Relaxed point defects in CuScZnO3 (R3m)

Each is one defect in a periodic cell, named by the atoms that it adds and removes. Nearby atoms may have rearranged, and its site needn't be the most stable one. Unless it was free, the lattice is the bulk crystal's, which may come from another functional.

Cu in place of one O atom (Cu10O26Sc9Zn9, charge -3), loosely relaxed in r2SCAN:
54
Lattice="-1.6108 4.6499 -8.2815 -3.2215 3.7199 8.2815 4.8323 8.3698 0" pbc="T T T"
O -1.621 4.642 -6.529
O -0.039 7.445 -6.51
O 1.552 10.288 -6.498
Sc 0.016 5.587 -5.561
Sc 1.592 8.379 -5.606
Sc 3.227 11.163 -5.487
O -1.615 6.458 -4.434
O 0.12 9.228 -4.363
O 1.665 12.118 -4.422
Zn 1.493 6.441 -2.713
Zn 3.246 9.322 -2.546
Zn 1.726 12.148 -2.459
Zn 0.129 3.988 -2.413
Zn -1.311 6.485 -2.413
Zn 0.024 9.237 -2.364
O 0.075 11.194 -1.958
O 3.32 11.168 -1.963
O 1.673 14.02 -1.965
O 1.704 8.332 -1.919
O -1.611 8.395 -1.84
Cu 0.363 5.783 -0.892
Cu -1.512 2.815 -0.08
Cu -3.157 5.653 -0.081
Cu 2.946 5.671 -0.064
Cu 1.541 8.063 -0.066
Cu 4.736 8.301 -0.063
Cu 0.156 11.249 -0.123
Cu 1.015 3.611 0.008
Cu -1.183 7.444 0.009
Cu -0.959 5.031 0.665
O 0.036 11.18 1.684
O -1.627 2.754 1.787
O -3.248 5.585 1.788
O -1.623 8.327 1.779
O 1.633 8.289 1.784
O 0.031 5.6 2.229
Sc 0.003 9.276 2.676
Sc 3.229 9.3 2.796
Sc 1.613 12.088 2.792
Sc 0.036 3.695 2.937
Sc 1.613 6.51 2.994
Sc -1.609 6.55 2.955
O -1.541 10.268 3.666
O -3.272 7.461 3.849
O 1.592 10.217 3.779
O -0.017 13.008 3.775
O -1.706 4.589 3.893
O 0.006 7.58 3.926
Zn 1.645 10.229 5.737
Zn -1.581 4.662 5.906
Zn -0.035 7.48 5.922
O -1.586 6.49 6.438
O 0.015 9.389 6.367
O 1.592 12.072 6.388

Cu in place of one O atom (Cu10O26Sc9Zn9, charge -4, atomic moments summing to 0.8 μB), relaxed in r2SCAN:
54
Lattice="-1.6108 4.6499 -8.2815 -3.2215 3.7199 8.2815 4.8323 8.3698 0" pbc="T T T"
O -1.618 4.643 -6.513
O -0.032 7.434 -6.499
O 1.598 10.272 -6.477
Sc 1.597 8.381 -5.594
Sc 0.019 5.587 -5.52
Sc 3.221 11.162 -5.469
O -1.615 6.466 -4.431
O 0.109 9.239 -4.384
O 1.646 12.107 -4.416
Zn 1.569 6.488 -2.657
Zn 3.282 9.331 -2.551
Zn 0.081 4.04 -2.382
Zn -1.291 6.418 -2.38
Zn 0.028 9.229 -2.376
Zn 1.706 12.137 -2.443
O 0.051 11.184 -1.953
O 3.306 11.164 -1.97
O 1.661 14.011 -1.971
O -1.606 8.365 -1.877
O 1.726 8.404 -1.945
Cu 0.416 5.811 -0.861
Cu -1.5 2.794 -0.08
Cu -3.172 5.673 -0.081
Cu 2.786 5.669 -0.063
Cu 1.466 7.923 -0.062
Cu 0.141 11.241 -0.123
Cu 1.037 3.619 0.016
Cu -1.166 7.455 0.02
Cu 4.755 8.311 -0.05
Cu -0.979 5.018 0.616
O 0.03 11.175 1.683
O -1.622 2.734 1.791
O -3.263 5.599 1.794
O -1.629 8.338 1.786
O 1.642 8.336 1.805
O 0.005 5.585 2.214
Sc 0.006 9.277 2.689
Sc 3.224 9.295 2.813
Sc 1.615 12.089 2.767
Sc 0.031 3.691 2.923
Sc -1.617 6.547 2.941
Sc 1.612 6.51 2.92
O -1.536 10.27 3.695
O 1.59 10.24 3.778
O 0.001 12.993 3.774
O -1.717 4.582 3.881
O -3.264 7.458 3.853
O 0.009 7.564 3.904
Zn 1.669 10.258 5.732
Zn -1.555 4.676 5.887
Zn -0.045 7.492 5.91
O 0.085 9.376 6.337
O -1.611 6.508 6.399
O 1.625 12.091 6.403

Zn in place of one O atom (Cu9O26Sc9Zn10, charge -2), relaxed in r2SCAN:
54
Lattice="-1.6108 4.6499 -8.2815 -3.2215 3.7199 8.2815 4.8323 8.3698 0" pbc="T T T"
O -1.593 4.69 -6.457
O 1.591 10.298 -6.457
O 0.048 7.385 -6.443
Sc 1.596 8.406 -5.431
Sc 3.198 11.201 -5.416
Sc -0.019 5.636 -5.304
O -1.696 6.61 -4.468
O -0.016 9.314 -4.442
O 1.603 12.176 -4.418
Zn -0.047 9.281 -2.464
Zn 0.039 3.95 -2.406
Zn 1.247 6.338 -2.441
Zn -1.372 6.489 -2.431
Zn 3.167 9.343 -2.43
Zn 1.652 12.144 -2.434
O 1.568 8.307 -1.892
O -1.679 8.416 -1.874
O 0.002 11.187 -1.908
O 3.252 11.212 -1.894
O 1.624 14.036 -1.95
Cu 1.123 4.709 -0.435
Cu -0.95 3.467 -0.051
Cu -3.172 5.72 -0.065
Cu -0.098 11.177 -0.073
Cu 3.266 5.735 -0.002
Zn -0.692 6.033 0.018
Cu 1.471 8.218 -0.045
Cu -4.75 8.37 -0.003
Cu -1.702 8.373 0.017
Cu -3.138 10.81 -0.005
O -1.66 2.808 1.683
O -0.054 11.203 1.743
O -3.276 5.659 1.79
O 1.57 8.38 1.782
O -1.673 8.423 1.88
O -0.02 5.758 1.969
Sc -0.027 3.771 2.649
Sc 1.594 12.129 2.694
Sc -0.033 9.348 2.805
Sc 3.207 9.374 2.755
Sc -1.637 6.569 2.928
Sc 1.577 6.576 2.919
O -1.668 4.629 3.754
O 1.593 10.294 3.784
O -3.265 7.433 3.907
O -0.023 7.56 3.936
O -1.551 10.307 3.869
O -0.005 13.042 3.853
Zn -1.67 4.545 5.68
Zn 1.587 10.252 5.738
Zn -0.075 7.493 5.912
O -1.558 6.326 6.386
O -0.038 9.403 6.432
O 1.554 12.085 6.437

Zn in place of one O atom (Cu9O26Sc9Zn10, charge -4), loosely relaxed in r2SCAN:
54
Lattice="-1.6108 4.6499 -8.2815 -3.2215 3.7199 8.2815 4.8323 8.3698 0" pbc="T T T"
O -1.612 4.646 -6.524
O -0.006 7.383 -6.506
O 1.631 10.254 -6.486
Sc 1.599 8.378 -5.551
Sc 0.015 5.587 -5.499
Sc 3.206 11.131 -5.525
O -1.65 6.474 -4.467
O 0.183 9.19 -4.365
O 1.663 12.119 -4.405
Zn 1.689 6.554 -2.586
Zn -0.012 3.684 -2.52
Zn -1.644 6.51 -2.522
Zn 3.225 9.297 -2.526
Zn 0.029 9.218 -2.418
Zn 1.659 12.111 -2.415
O -1.64 8.403 -1.875
O 3.205 11.094 -1.884
O -0.007 11.15 -1.939
O 1.55 13.96 -1.889
O 1.685 8.398 -1.844
Zn 0.054 5.607 -1.274
Cu 0 11.161 -0.116
Cu -1.17 3.511 -0.031
Cu 1.203 3.5 -0.029
Cu -2.375 5.597 -0.031
Cu 2.401 5.595 -0.013
Cu 1.218 7.641 -0.016
Cu -1.198 7.655 -0.026
Cu 0.017 5.584 0.804
O -1.628 2.726 1.747
O -0.008 11.156 1.684
O -3.282 5.598 1.752
O -1.662 8.391 1.775
O 1.641 8.37 1.793
O -0.001 5.577 2.624
Sc 0.003 9.282 2.729
Sc 1.603 12.084 2.713
Sc -0.02 3.625 2.808
Sc -1.699 6.538 2.809
Sc 3.19 9.298 2.75
Sc 1.677 6.546 2.921
O -3.27 7.424 3.817
O 1.589 10.244 3.786
O -1.562 10.255 3.757
O 0.003 12.987 3.789
O -1.811 4.531 3.878
O -0.002 7.649 3.915
Zn -1.612 4.644 5.81
Zn 1.613 10.223 5.752
Zn -0.052 7.498 5.862
O -1.591 6.459 6.405
O 0.062 9.343 6.432
O 1.597 12.073 6.412
Cu 1.589 12.066 8.231

Zn in place of one O atom (Cu9O26Sc9Zn10, charge -3, atomic moments summing to 0.8 μB), relaxed in r2SCAN:
54
Lattice="-1.6108 4.6499 -8.2815 -3.2215 3.7199 8.2815 4.8323 8.3698 0" pbc="T T T"
O -1.579 4.669 -6.457
O 0.05 7.388 -6.438
O 1.653 10.276 -6.442
Sc 1.601 8.404 -5.407
Sc 3.202 11.198 -5.367
Sc -0.018 5.635 -5.287
O -1.72 6.599 -4.49
O -0.011 9.319 -4.447
O 1.579 12.174 -4.435
Zn -1.359 6.444 -2.471
Zn -0.01 9.286 -2.457
Zn 1.29 6.399 -2.413
Zn 3.18 9.337 -2.403
Zn 1.652 12.143 -2.444
Zn 0 4.03 -2.335
O -1.653 8.4 -1.88
O 1.594 8.355 -1.895
O -0.008 11.199 -1.906
O 3.231 11.197 -1.893
O 1.624 14.036 -1.941
Cu 1.114 4.953 -0.384
Cu -3.224 5.726 -0.052
Cu -0.122 11.241 -0.078
Cu -0.911 3.543 -0.049
Zn -0.761 6.085 0.045
Cu 1.29 7.548 -0.047
Cu -4.709 8.318 -0.001
Cu -1.708 8.384 0.017
Cu -3.2 10.985 -0.024
Cu -1.494 14.126 -0.015
O -1.663 2.808 1.657
O 1.568 8.387 1.746
O -0.062 11.21 1.735
O -3.273 5.67 1.812
O -1.69 8.41 1.886
O -0.085 5.711 2.041
Sc -0.035 3.756 2.656
Sc 3.193 9.357 2.692
Sc 1.595 12.126 2.684
Sc 1.577 6.573 2.824
Sc -0.022 9.334 2.763
Sc -1.645 6.561 2.994
O 1.601 10.287 3.744
O -1.695 4.6 3.788
O -3.266 7.444 3.942
O -0.007 7.566 3.911
O -1.539 10.292 3.867
O 0.018 13.022 3.861
Zn -1.638 4.581 5.719
Zn 1.629 10.276 5.684
Zn -0.062 7.519 5.884
O -1.572 6.39 6.356
O 0.05 9.403 6.387
O 1.591 12.088 6.442

Sc in place of one O atom (Cu9O26Sc10Zn9, charge +1), loosely relaxed in r2SCAN:
54
Lattice="-1.6108 4.6499 -8.2815 -3.2215 3.7199 8.2815 4.8323 8.3698 0" pbc="T T T"
O -1.59 4.628 -6.465
O 0.077 7.303 -6.492
O 1.612 10.184 -6.524
Sc 1.604 8.326 -5.483
Sc 3.222 11.112 -5.46
Sc 0.005 5.544 -5.376
O -0.078 9.293 -4.531
O 1.564 12.054 -4.5
O -1.608 6.518 -4.405
Zn -0.039 9.28 -2.558
Zn 3.169 9.129 -2.47
Zn 1.648 12.04 -2.513
Zn 0.082 3.648 -2.337
Zn 1.299 6.336 -2.291
Zn -1.336 6.374 -2.314
O 3.206 11.02 -1.991
O 0.04 11.12 -1.859
O 1.716 13.913 -1.894
O 1.454 8.293 -1.605
O -1.481 8.326 -1.5
Cu -0.022 5.138 -0.437
Cu -1.374 2.859 -0.103
Cu 1.204 3.09 -0.063
Cu 0.015 0.073 -0.017
Cu -3.137 5.479 -0.05
Cu 2.237 9.138 0.002
Cu -2.282 9.387 0.049
Cu 0.04 11.065 -0.01
Sc -0.092 7.765 0.191
O -0.043 6.001 1.373
O -1.51 8.395 1.689
O 1.461 8.385 1.659
O -1.647 2.699 1.758
O -3.218 5.548 1.781
O -0.002 11.093 1.824
Sc 0.022 3.6 2.653
Sc 1.606 6.5 2.733
Sc -1.613 6.481 2.83
Sc 3.228 9.277 2.84
Sc 1.618 12.054 2.796
Sc -0.009 9.321 3.024
O -1.513 4.589 3.74
O 0.017 7.383 3.82
O -0.015 12.954 3.843
O -3.181 7.393 3.885
O 1.646 10.202 3.887
O -1.641 10.209 3.972
Zn -1.516 4.439 5.728
Zn -0.009 7.356 5.824
Zn 1.621 10.122 5.88
O -1.492 6.256 6.353
O -0.089 9.258 6.364
O 1.636 12.005 6.415
Cu -0.099 9.18 8.21

Sc in place of one O atom (Cu9O26Sc10Zn9, charge +3), loosely relaxed in r2SCAN:
54
Lattice="-1.6108 4.6499 -8.2815 -3.2215 3.7199 8.2815 4.8323 8.3698 0" pbc="T T T"
O -1.62 4.653 -6.494
O -0.027 7.429 -6.519
O 1.604 10.211 -6.516
Sc 0.002 5.569 -5.462
Sc 1.607 8.363 -5.486
Sc 3.213 11.132 -5.484
O -0.051 9.312 -4.475
O 1.569 12.078 -4.481
O -1.588 6.492 -4.377
Zn 0.004 3.818 -2.49
Zn 3.201 9.23 -2.475
Zn -0.002 9.264 -2.524
Zn 1.601 12.042 -2.497
Zn -1.398 6.294 -2.339
Zn 1.398 6.31 -2.342
O 3.241 11.122 -1.897
O 1.671 13.904 -1.879
O 0.005 11.095 -1.844
O -1.446 8.201 -1.6
O 1.43 8.203 -1.59
Cu 0.002 5.122 -0.434
Cu -1.526 2.813 -0.055
Cu 1.537 2.809 -0.07
Cu -2.379 8.859 -0.033
Cu 2.393 8.865 -0.027
Cu -0.001 11.117 -0.001
Cu 1.646 13.882 -0.04
Sc 0.004 7.734 0.24
O -0.009 5.94 1.358
O 1.472 8.386 1.645
O -1.49 8.386 1.66
O -1.585 2.779 1.776
O -3.219 5.562 1.788
O -0.014 11.118 1.828
Sc -1.623 6.495 2.815
Sc 1.616 6.502 2.78
Sc 3.224 9.292 2.849
Sc 1.603 12.08 2.797
Sc 0.002 3.62 2.864
Sc -0.015 9.347 3.013
O -1.544 4.649 3.821
O -3.192 7.442 3.823
O 0.003 7.398 3.818
O -1.676 10.224 3.928
O 1.644 10.224 3.865
O -0.027 12.996 3.862
Zn -1.575 4.58 5.785
Zn 0.011 7.383 5.798
Zn 1.632 10.159 5.848
O -1.632 6.462 6.373
O -0.047 9.264 6.377
O 1.625 12.041 6.412
Cu -3.217 3.738 8.25
Cu -0.028 9.239 8.221

Sc in place of one O atom (Cu9O26Sc10Zn9, charge +5), loosely relaxed in r2SCAN:
54
Lattice="-1.6108 4.6499 -8.2815 -3.2215 3.7199 8.2815 4.8323 8.3698 0" pbc="T T T"
O -1.607 4.662 -6.523
O -0.035 7.443 -6.513
O 1.594 10.232 -6.52
Sc 0.009 5.573 -5.5
Sc 1.61 8.391 -5.535
Sc 3.205 11.143 -5.524
O -0.045 9.314 -4.469
O 1.581 12.101 -4.493
O -1.595 6.481 -4.406
Zn -0.018 3.413 -2.608
Zn 1.825 6.626 -2.55
Zn -1.842 6.596 -2.528
Zn 3.209 9.238 -2.48
Zn 0.004 9.295 -2.534
Zn 1.565 12.032 -2.543
O 3.183 11.116 -1.863
O -0.003 11.099 -1.832
O 1.641 13.851 -1.827
O -1.412 8.2 -1.571
O 1.389 8.196 -1.553
Cu 1.573 2.832 -0.047
Cu 2.469 8.755 -0.022
Cu -2.395 8.882 -0.026
Cu 0.009 11.135 0.005
Cu 3.212 11.153 -0.029
Cu 1.675 13.824 0.005
Cu -0.122 4.656 0.078
Sc 0.004 7.738 0.252
O -0.007 6 1.371
O -1.487 8.4 1.641
O 1.482 8.397 1.629
O -1.593 2.806 1.791
O -3.206 5.562 1.819
O 0.009 11.15 1.827
Sc -1.615 6.509 2.808
Sc 1.626 6.51 2.806
Sc 3.205 9.286 2.785
Sc 1.606 12.095 2.835
Sc 0.005 3.626 2.891
Sc 0.01 9.357 2.954
O 0.004 7.423 3.804
O -3.199 7.467 3.816
O -1.529 4.67 3.855
O -1.664 10.237 3.871
O 1.652 10.214 3.876
O -0.042 13.015 3.879
Zn -1.571 4.613 5.798
Zn 0.041 7.389 5.755
Zn 1.641 10.148 5.843
O -1.595 6.493 6.405
O -0.013 9.238 6.401
O 1.636 12.042 6.397
Cu -3.192 3.724 8.231
Cu -0.024 9.248 8.231

Sc in place of one O atom (Cu9O26Sc10Zn9, charge -1), loosely relaxed in r2SCAN:
54
Lattice="-1.6108 4.6499 -8.2815 -3.2215 3.7199 8.2815 4.8323 8.3698 0" pbc="T T T"
O 1.669 10.191 -6.461
O -1.676 4.605 -6.406
O -0.106 7.379 -6.424
Sc 1.482 8.374 -5.612
Sc -0.078 5.53 -5.405
Sc 3.171 11.131 -5.363
O 0.002 9.299 -4.425
O 1.522 12.029 -4.423
O -1.663 6.429 -4.301
Zn 1.48 12.004 -2.501
Zn -0.083 9.234 -2.43
Zn -0.1 4.006 -2.249
Zn -1.421 6.281 -2.223
Sc 1.313 6.366 -2.168
Zn 3.229 9.481 -2.211
O 1.671 8.342 -1.997
O -1.684 8.283 -1.898
O -0.121 11.129 -1.846
O 3.136 11.277 -1.789
O 1.67 13.796 -1.787
Cu -0.056 5.535 -0.12
Cu 1.237 3.292 0.022
Cu -1.336 7.713 0.017
Cu -0.065 11.164 -0.016
Cu -1.52 3.022 0.061
Cu -2.965 5.516 0.066
Cu 2.373 5.501 0.091
Cu 1.149 7.663 0.094
Cu 4.769 8.346 0.061
O -1.721 8.319 1.842
O 1.621 8.435 1.812
O -0.054 11.13 1.801
O -1.597 2.729 1.866
O -3.281 5.596 1.868
O -0.182 5.453 1.966
Sc -0.053 9.182 2.635
Sc 1.53 6.456 2.68
Sc 1.643 12.089 2.678
Sc 3.176 9.26 2.921
Sc -0.053 3.678 2.998
Sc -1.667 6.477 2.957
O -0.005 7.448 3.829
O -1.756 4.571 3.91
O -1.623 10.227 3.933
O 1.542 10.257 3.915
O -0.024 12.9 3.934
O -3.308 7.42 3.963
Zn -0.005 11.109 4.74
Zn -0.109 7.48 5.82
Zn -1.598 4.685 5.879
Zn 1.828 10.201 6.112
O 0.014 9.474 6.194
O -1.707 6.532 6.386
O 1.567 12.091 6.5

Sc in place of one O atom (Cu9O26Sc10Zn9, charge +2, atomic moments summing to 0.7 μB), loosely relaxed in r2SCAN:
54
Lattice="-1.6108 4.6499 -8.2815 -3.2215 3.7199 8.2815 4.8323 8.3698 0" pbc="T T T"
O -1.614 4.643 -6.492
O -0.018 7.424 -6.488
O 1.606 10.201 -6.522
Sc 0.007 5.561 -5.455
Sc 1.604 8.357 -5.476
Sc 3.216 11.128 -5.475
O -0.056 9.324 -4.477
O 1.564 12.079 -4.501
O -1.594 6.479 -4.368
Zn 0.019 3.801 -2.461
Zn 3.172 9.205 -2.452
Zn -0.014 9.273 -2.515
Zn 1.614 12.038 -2.515
Zn -1.366 6.297 -2.323
Zn 1.363 6.303 -2.325
O 3.236 11.108 -1.929
O 1.687 13.9 -1.886
O 0.014 11.114 -1.848
O -1.427 8.203 -1.556
O 1.437 8.217 -1.592
Cu 0.006 5.119 -0.435
Cu -1.487 2.825 -0.068
Cu 1.514 2.852 -0.056
Cu -0.007 0.029 -0.04
Cu -2.413 8.922 -0.017
Cu 2.377 8.922 -0.013
Cu 0.005 11.122 0.001
Cu 1.656 13.865 -0.046
Sc -0.021 7.744 0.199
O -0.015 5.962 1.353
O 1.47 8.39 1.648
O -1.498 8.39 1.663
O -1.582 2.786 1.78
O -3.221 5.554 1.784
O -0.011 11.124 1.834
Sc -1.621 6.494 2.803
Sc 1.611 6.502 2.753
Sc 3.219 9.289 2.814
Sc 1.607 12.077 2.809
Sc 0.002 3.598 2.879
Sc -0.016 9.341 3.004
O -1.542 4.647 3.817
O -3.19 7.432 3.822
O 0.005 7.396 3.805
O -1.668 10.215 3.937
O 1.645 10.213 3.862
O -0.026 12.992 3.865
Zn -1.564 4.571 5.804
Zn 0.008 7.375 5.792
Zn 1.639 10.149 5.851
O -1.609 6.445 6.365
O -0.053 9.264 6.365
O 1.62 12.028 6.393
Cu -0.041 9.218 8.211

Sc in place of one Cu atom (Cu8O27Sc10Zn9, charge +1, atomic moments summing to 0.7 μB), loosely relaxed in r2SCAN:
54
Lattice="-1.6108 4.6499 -8.2815 -3.2215 3.7199 8.2815 4.8323 8.3698 0" pbc="T T T"
O -1.609 4.629 -6.481
O -0.007 7.421 -6.443
O 1.618 10.228 -6.427
Sc -0.008 5.599 -5.357
Sc 1.588 8.367 -5.441
Sc 3.186 11.137 -5.324
O -1.652 6.51 -4.424
O -0.03 9.302 -4.425
O 1.576 12.115 -4.413
Zn -1.616 6.504 -2.477
Zn -0.009 9.303 -2.481
Zn 1.581 12.088 -2.463
Zn 0 3.714 -2.413
Zn 1.61 6.497 -2.425
Zn 3.222 9.275 -2.404
O 3.197 11.155 -1.853
O -0.02 5.581 -1.842
O -1.627 8.361 -1.843
O 1.587 8.364 -1.841
O -0.015 11.151 -1.841
O 1.595 13.961 -1.828
Cu -0.034 5.598 -0.006
Sc -4.142 7.884 0.023
Cu 1.508 8.363 -0.008
Cu -1.47 8.454 -0.005
Cu -3.186 11.081 0.012
Cu -0.004 11.162 0.001
Cu 3.149 11.229 -0.017
Cu 1.624 13.72 0.005
Cu -1.506 13.962 0.023
O -1.641 2.798 1.797
O -3.27 5.611 1.816
O -0.031 5.585 1.811
O -1.658 8.373 1.812
O 1.58 8.37 1.806
O -0.023 11.163 1.822
Sc -0.013 3.72 2.798
Sc -1.627 6.513 2.842
Sc 1.589 6.503 2.811
Sc -0.021 9.296 2.827
Sc 3.2 9.3 2.792
Sc 1.588 12.085 2.826
O 1.603 10.224 3.839
O -1.632 4.646 3.85
O -3.23 7.437 3.901
O -0.019 7.441 3.857
O -1.615 10.224 3.893
O -0.003 12.999 3.91
Zn -1.606 4.682 5.777
Zn -0.01 7.434 5.812
Zn 1.567 10.183 5.756
O -1.61 6.505 6.448
O -0.007 9.279 6.452
O 1.625 12.058 6.48

Sc in place of one Zn atom (Cu25O75Sc26Zn24, charge +1), relaxed in r2SCAN:
150
Lattice="-8.0538 -4.6499 8.2815 0 9.2998 8.2815 -8.0538 4.6499 -8.2815" pbc="T T T"
O -8.054 4.651 -6.46
O -9.666 3.72 -4.414
O -6.442 3.72 -4.413
O -8.054 6.513 -4.414
Zn -9.664 3.721 -2.459
Zn -6.445 3.721 -2.458
Zn -8.054 6.509 -2.458
O -11.273 2.792 -1.847
O -8.055 2.793 -1.847
O -4.836 2.792 -1.847
O -9.663 5.579 -1.847
O -6.446 5.579 -1.847
O -8.054 8.367 -1.847
Cu -12.886 0.001 -0.001
Cu -9.666 0.005 0.004
Cu -6.444 0.005 0.004
Cu -3.222 0.001 -0.002
Cu -0.001 0 -0.001
Cu -11.276 2.79 -0.01
Cu -8.054 2.794 -0.009
Cu -4.833 2.79 -0.009
Cu -1.612 2.79 -0.002
Cu -12.883 5.578 0.003
Cu -9.662 5.578 -0.009
Cu -6.446 5.578 -0.009
Cu -3.226 5.578 0.003
Cu -11.272 8.368 0.004
Cu -8.054 8.37 -0.009
Cu -4.836 8.368 0.003
Cu -6.444 11.16 -0.001
O -12.884 0 1.822
O -9.664 -0.002 1.824
O -6.443 -0.002 1.824
O -3.223 0.001 1.821
O -14.497 2.792 1.821
O -11.28 2.788 1.812
O -8.053 2.796 1.815
O -4.827 2.788 1.813
O -1.611 2.792 1.821
O -12.889 5.582 1.824
O -9.66 5.578 1.814
O -6.447 5.577 1.815
O -3.22 5.582 1.824
O -11.278 8.372 1.824
O -8.053 8.376 1.813
O -4.83 8.371 1.824
O -9.665 11.16 1.821
O -6.442 11.16 1.821
Sc -14.5 0.929 2.833
Sc -11.282 0.926 2.83
Sc -8.054 0.927 2.826
Sc -4.825 0.926 2.83
Sc -1.607 0.929 2.833
Sc -12.894 3.717 2.83
Sc -9.684 3.709 2.786
Sc -6.424 3.709 2.787
Sc -3.213 3.717 2.83
Sc -11.279 6.512 2.825
Sc -8.054 6.532 2.787
Sc -4.829 6.512 2.825
Sc -9.665 9.309 2.83
Sc -6.442 9.309 2.83
Sc -8.054 12.094 2.833
O -11.274 -0.926 3.871
O -8.054 -0.92 3.875
O -4.833 -0.926 3.871
O -12.883 1.862 3.869
O -9.662 1.873 3.864
O -6.446 1.874 3.865
O -3.224 1.862 3.869
O -14.494 4.65 3.871
O -11.263 4.647 3.863
O -4.845 4.646 3.864
O -1.614 4.649 3.872
O -8.053 4.65 3.903
O -12.879 7.436 3.875
O -9.655 7.432 3.864
O -6.453 7.432 3.864
O -3.229 7.436 3.875
O -11.274 10.229 3.871
O -8.054 10.227 3.869
O -4.835 10.229 3.872
Zn -11.279 -0.937 5.827
Zn -8.054 -0.935 5.832
Zn -4.83 -0.937 5.827
Zn -9.688 1.801 5.803
Zn -6.42 1.8 5.804
Zn -12.894 1.857 5.823
Zn -3.214 1.856 5.822
Zn -14.506 4.652 5.827
Zn -11.339 4.661 5.802
Zn -4.77 4.66 5.804
Zn -1.603 4.651 5.828
Zn -12.891 7.443 5.831
Zn -3.219 7.443 5.832
Zn -9.705 7.49 5.803
Zn -6.405 7.489 5.803
Zn -11.281 10.236 5.827
Zn -8.054 10.239 5.823
Zn -4.829 10.236 5.828
Sc -8.055 4.648 5.884
O -9.666 -1.857 6.439
O -6.443 -1.857 6.439
O -11.289 0.923 6.445
O -8.055 0.943 6.439
O -4.819 0.923 6.445
O -12.899 3.713 6.445
O -9.715 3.693 6.439
O -6.396 3.693 6.438
O -3.209 3.712 6.445
O -14.495 6.509 6.439
O -11.266 6.505 6.439
O -4.844 6.504 6.439
O -1.614 6.509 6.439
O -8.055 6.563 6.438
O -12.884 9.299 6.439
O -9.664 9.314 6.445
O -6.445 9.314 6.445
O -3.225 9.299 6.439
Cu -6.444 -1.859 8.28
Cu -8.055 0.933 8.283
Cu -9.705 3.699 8.289
Cu -6.411 3.703 8.289
Cu -11.274 6.509 8.283
Cu -8.054 6.545 8.288
Cu -4.836 6.509 8.283
Cu -1.611 6.51 8.28
O -8.054 0.935 10.104
O -9.666 3.72 10.106
O -6.443 3.721 10.105
O -11.272 6.509 10.105
O -8.054 6.512 10.104
O -4.836 6.509 10.104
Sc -8.054 -0.932 11.114
Sc -9.664 1.858 11.126
Sc -6.445 1.86 11.125
Sc -11.277 4.652 11.126
Sc -8.054 4.651 11.127
Sc -4.833 4.653 11.126
Sc -12.889 7.441 11.115
Sc -9.666 7.44 11.125
Sc -6.442 7.44 11.125
Sc -3.219 7.442 11.115
O -8.054 2.792 12.156
O -9.663 5.58 12.156
O -6.444 5.58 12.157
Zn -8.055 2.791 14.115
Zn -9.664 5.58 14.115
Zn -6.444 5.58 14.116
O -8.054 4.65 14.721
